Relaxed structures from a DFT study of a kink in the B step (close-packed, with a triangular microfacet) on the (111) surface of Cu (Fm-3m); unreconstructed, from the vicinal (17 19 9) surface with kinks 11.4 Å apart and terraces 7.3 Å wide

They can include metastable forms, forms that only their symmetry keeps from distorting, and reference structures, such as a clean host or a free molecule. Many lattices were held, and may come from another functional.

A slab (91 Cu atoms), relaxed in PBEsol:
91
Lattice="11.5665 0 0 1.377 7.4458 0 0 0 23.9" pbc="T T F"
Cu 11.534 1.768 6.165
Cu 9.083 2.209 6.27
Cu 6.618 2.665 6.397
Cu 4.141 3.119 6.518
Cu 1.646 3.55 6.616
Cu 10.738 4.018 6.715
Cu 8.262 4.469 6.847
Cu 5.783 4.921 6.971
Cu 3.302 5.368 7.089
Cu 12.398 5.834 7.191
Cu 9.911 6.283 7.32
Cu 7.432 6.737 7.454
Cu 4.956 7.188 7.578
Cu 1.108 0.196 7.683
Cu 10.178 0.631 7.827
Cu 7.698 1.093 7.959
Cu 5.221 1.548 8.083
Cu 2.745 2.004 8.201
Cu 11.852 2.495 8.419
Cu 9.362 2.96 8.559
Cu 6.883 3.414 8.685
Cu 4.403 3.869 8.807
Cu 1.932 4.345 8.927
Cu 11.022 4.814 9.05
Cu 8.543 5.273 9.18
Cu 6.064 5.727 9.308
Cu 3.587 6.187 9.434
Cu 12.677 6.646 9.568
Cu 10.197 7.103 9.702
Cu 6.338 0.116 9.834
Cu 3.857 0.575 9.958
Cu 1.383 1.022 10.097
Cu 10.465 1.478 10.239
Cu 7.986 1.934 10.375
Cu 5.506 2.392 10.5
Cu 3.022 2.852 10.623
Cu 12.116 3.32 10.765
Cu 9.639 3.784 10.902
Cu 7.162 4.239 11.029
Cu 4.682 4.694 11.153
Cu 2.208 5.156 11.285
Cu 11.295 5.616 11.421
Cu 8.816 6.074 11.552
Cu 6.336 6.532 11.678
Cu 3.858 6.989 11.811
Cu 0 0 11.95
Cu 9.086 0.457 12.089
Cu 6.607 0.914 12.222
Cu 4.127 1.371 12.348
Cu 1.648 1.83 12.479
Cu 10.736 2.29 12.615
Cu 8.262 2.751 12.747
Cu 5.782 3.206 12.871
Cu 3.304 3.661 12.998
Cu 0.828 4.126 13.135
Cu 9.921 4.594 13.277
Cu 7.438 5.053 13.4
Cu 4.957 5.511 13.525
Cu 2.478 5.968 13.661
Cu 11.561 6.423 13.803
Cu 9.086 6.871 13.942
Cu 6.605 7.33 14.066
Cu 2.746 0.343 14.198
Cu 0.267 0.8 14.332
Cu 9.356 1.259 14.466
Cu 6.88 1.718 14.592
Cu 4.4 2.173 14.72
Cu 1.922 2.632 14.85
Cu 11.012 3.1 14.973
Cu 8.541 3.577 15.093
Cu 6.061 4.031 15.215
Cu 3.581 4.486 15.341
Cu 1.092 4.951 15.481
Cu 10.198 5.442 15.699
Cu 7.723 5.897 15.817
Cu 5.246 6.353 15.941
Cu 2.766 6.814 16.073
Cu 11.836 7.25 16.217
Cu 7.988 0.258 16.322
Cu 5.511 0.709 16.446
Cu 3.032 1.163 16.58
Cu 0.546 1.612 16.709
Cu 9.642 2.078 16.811
Cu 7.16 2.524 16.929
Cu 4.681 2.977 17.053
Cu 2.205 3.428 17.185
Cu 11.298 3.895 17.284
Cu 8.803 4.327 17.382
Cu 6.326 4.781 17.503
Cu 3.86 5.236 17.63
Cu 1.41 5.678 17.735

A slab (69 Cu atoms), relaxed in PBEsol:
69
Lattice="11.5665 0 0 1.377 7.4458 0 0 0 21" pbc="T T F"
Cu 7.399 6.812 6.174
Cu 4.955 7.256 6.272
Cu 1.113 0.262 6.405
Cu 10.203 0.718 6.522
Cu 7.71 1.15 6.618
Cu 5.235 1.618 6.714
Cu 2.756 2.067 6.847
Cu 11.847 2.521 6.973
Cu 9.366 2.966 7.093
Cu 6.89 3.43 7.198
Cu 4.403 3.879 7.327
Cu 1.925 4.338 7.458
Cu 11.017 4.785 7.589
Cu 8.542 5.238 7.696
Cu 6.044 5.673 7.839
Cu 3.569 6.138 7.967
Cu 12.657 6.594 8.093
Cu 10.185 7.048 8.214
Cu 6.347 0.092 8.422
Cu 3.856 0.556 8.559
Cu 1.379 1.014 8.69
Cu 10.464 1.472 8.809
Cu 7.991 1.944 8.929
Cu 5.508 2.412 9.053
Cu 3.03 2.871 9.186
Cu 12.121 3.324 9.316
Cu 9.64 3.782 9.443
Cu 7.164 4.237 9.575
Cu 4.682 4.699 9.708
Cu 2.205 5.159 9.842
Cu 11.292 5.613 9.965
Cu 8.818 6.061 10.103
Cu 6.339 6.52 10.241
Cu 3.86 6.986 10.379
Cu 0 0 10.5
Cu 9.084 0.46 10.621
Cu 6.605 0.925 10.759
Cu 4.125 1.384 10.897
Cu 1.652 1.833 11.035
Cu 10.739 2.287 11.158
Cu 8.261 2.747 11.292
Cu 5.78 3.209 11.425
Cu 3.303 3.664 11.557
Cu 0.823 4.122 11.684
Cu 9.914 4.575 11.814
Cu 7.435 5.033 11.947
Cu 4.953 5.502 12.071
Cu 2.479 5.974 12.191
Cu 11.564 6.432 12.31
Cu 9.087 6.89 12.441
Cu 6.596 7.354 12.578
Cu 2.759 0.397 12.786
Cu 0.287 0.852 12.907
Cu 9.375 1.307 13.033
Cu 6.899 1.773 13.161
Cu 4.401 2.208 13.304
Cu 1.927 2.66 13.411
Cu 11.018 3.108 13.542
Cu 8.541 3.566 13.673
Cu 6.053 4.015 13.802
Cu 3.577 4.48 13.907
Cu 1.097 4.925 14.027
Cu 10.187 5.379 14.153
Cu 7.708 5.827 14.286
Cu 5.233 6.296 14.382
Cu 2.741 6.728 14.478
Cu 11.831 7.184 14.595
Cu 7.988 0.189 14.728
Cu 5.545 0.634 14.826
